Relaxed surfaces of HgF2 (Fm-3m)

Miller indices refer to the conventional cell with roughly a = 5.5 Å. A slab's termination, or an adsorbate's site, needn't be the most stable one. Unless it was free, the lattice is the bulk crystal's, which may come from another functional.

A (111) slab (20 F and 10 Hg atoms), relaxed in r2SCAN:
30
Lattice="3.9225 0 0 0 6.794 0 0 0 28.5524" pbc="T T F"
F 2.321 0.85 6.886
F 3.566 4.247 6.886
Hg 1.989 3.204 7.744
Hg 3.898 6.601 7.744
F 0.347 2.167 8.572
F 1.618 5.564 8.572
F 2.147 3.359 10.245
F 3.74 6.756 10.245
Hg 0.035 2.233 11.044
Hg 1.929 5.63 11.044
F 1.865 1.117 11.846
F 0.099 4.514 11.846
F 3.895 2.256 13.466
F 1.991 5.653 13.466
Hg 1.941 1.126 14.264
Hg 0.024 4.523 14.264
F 1.991 3.393 15.062
F 3.895 6.79 15.062
F 1.865 1.136 16.682
F 0.099 4.533 16.682
Hg 0.035 0.019 17.484
Hg 1.929 3.416 17.484
F 3.74 2.29 18.283
F 2.147 5.687 18.283
F 0.347 0.086 19.956
F 1.618 3.483 19.956
Hg 3.898 2.446 20.784
Hg 1.989 5.843 20.784
F 2.321 1.403 21.641
F 3.566 4.8 21.641

A (110) slab (16 F and 8 Hg atoms), relaxed in r2SCAN:
24
Lattice="3.9225 0 0 0 5.5473 0 0 0 27.8689" pbc="T T F"
F 1.537 1.324 6.878
F 2.376 4.214 6.878
Hg 3.918 5.543 6.981
Hg 1.957 2.769 8.942
F 3.679 1.416 8.994
F 0.234 4.122 8.994
F 1.83 1.369 10.971
F 2.083 4.17 10.971
Hg 3.918 5.543 10.991
Hg 1.957 2.769 12.934
F 3.883 1.391 12.952
F 0.03 4.147 12.952
F 1.991 1.374 14.901
F 1.922 4.165 14.901
Hg 3.918 5.543 14.919
F 0.122 1.396 16.882
Hg 1.957 2.769 16.862
F 3.791 4.142 16.882
F 2.195 1.349 18.859
F 1.718 4.189 18.859
Hg 3.918 5.543 18.911
Hg 1.957 2.769 20.872
F 0.415 1.441 20.976
F 3.498 4.097 20.976

A (331) slab (20 F and 10 Hg atoms), relaxed in r2SCAN:
30
Lattice="3.9225 0 0 1.9613 8.549 0 0 0 26.2301" pbc="T T F"
F 1.961 1.753 7.106
F 3.923 7.711 7.442
Hg 3.923 0.316 7.472
F 3.923 4.616 8.309
Hg 1.961 3.329 8.71
F 3.923 1.943 9.119
F 1.961 7.663 9.513
Hg 3.923 6.364 9.786
F 1.961 5.013 10.239
F 1.961 2.312 11.002
Hg 3.923 0.933 11.231
F 3.923 8.097 11.392
F 3.923 5.42 12.138
Hg 1.961 4.091 12.531
F 3.923 2.741 12.893
F 1.961 8.508 13.337
Hg 3.923 7.158 13.699
F 1.961 5.829 14.092
F 1.961 3.152 14.838
Hg 3.923 1.767 14.999
F 1.961 0.388 15.228
F 3.923 6.236 15.991
Hg 1.961 4.885 16.444
F 3.923 3.585 16.717
F 3.923 0.757 17.111
Hg 3.923 7.92 17.52
F 1.961 6.633 17.921
Hg 3.923 2.384 18.758
F 1.961 3.537 18.788
F 1.961 0.947 19.125

A (211) slab (40 F and 20 Hg atoms), relaxed in r2SCAN:
60
Lattice="7.8451 0 0 0 9.6082 0 0 0 25.4634" pbc="T T F"
F 0 7.319 6.809
F 0 1.744 6.972
Hg 0 9.342 7.066
F 1.866 4.213 7.97
F 5.979 4.213 7.97
F 2.1 8.407 8.215
F 5.746 8.407 8.215
Hg 1.892 6.316 8.304
Hg 5.953 6.316 8.304
Hg 0 3.131 9.046
F 3.923 1.02 9.282
Hg 3.923 3.205 9.338
F 3.923 5.421 9.299
F 0 0.57 9.356
F 0 5.543 9.463
F 1.821 2.475 10.259
F 6.025 2.475 10.259
Hg 2.004 9.583 10.358
Hg 5.841 9.583 10.358
F 2.008 7.111 10.63
F 5.837 7.111 10.63
F 3.923 8.814 11.476
F 3.923 3.944 11.615
F 0 8.765 11.581
F 0 4.07 11.69
Hg 0 6.384 11.723
Hg 3.923 6.357 11.698
F 2.037 0.868 12.557
F 5.808 0.868 12.557
Hg 1.919 3.203 12.732
Hg 5.926 3.203 12.732
F 2.037 5.538 12.906
F 5.808 5.538 12.906
Hg 0 0.021 13.74
Hg 3.923 0.048 13.765
F 0 2.335 13.774
F 3.923 2.462 13.849
F 0 7.248 13.882
F 3.923 7.2 13.987
F 2.008 8.903 14.833
F 5.837 8.903 14.833
Hg 2.004 6.431 15.106
Hg 5.841 6.431 15.106
F 1.821 3.931 15.205
F 6.025 3.931 15.205
F 0 0.863 16.001
Hg 3.923 3.2 16.126
F 0 5.835 16.107
F 3.923 0.985 16.165
F 3.923 5.385 16.181
Hg 0 3.274 16.417
Hg 1.892 0.09 17.159
Hg 5.953 0.09 17.159
F 2.1 7.606 17.249
F 5.746 7.606 17.249
F 1.866 2.193 17.493
F 5.979 2.193 17.493
Hg 0 6.672 18.398
F 0 4.662 18.491
F 0 8.695 18.655
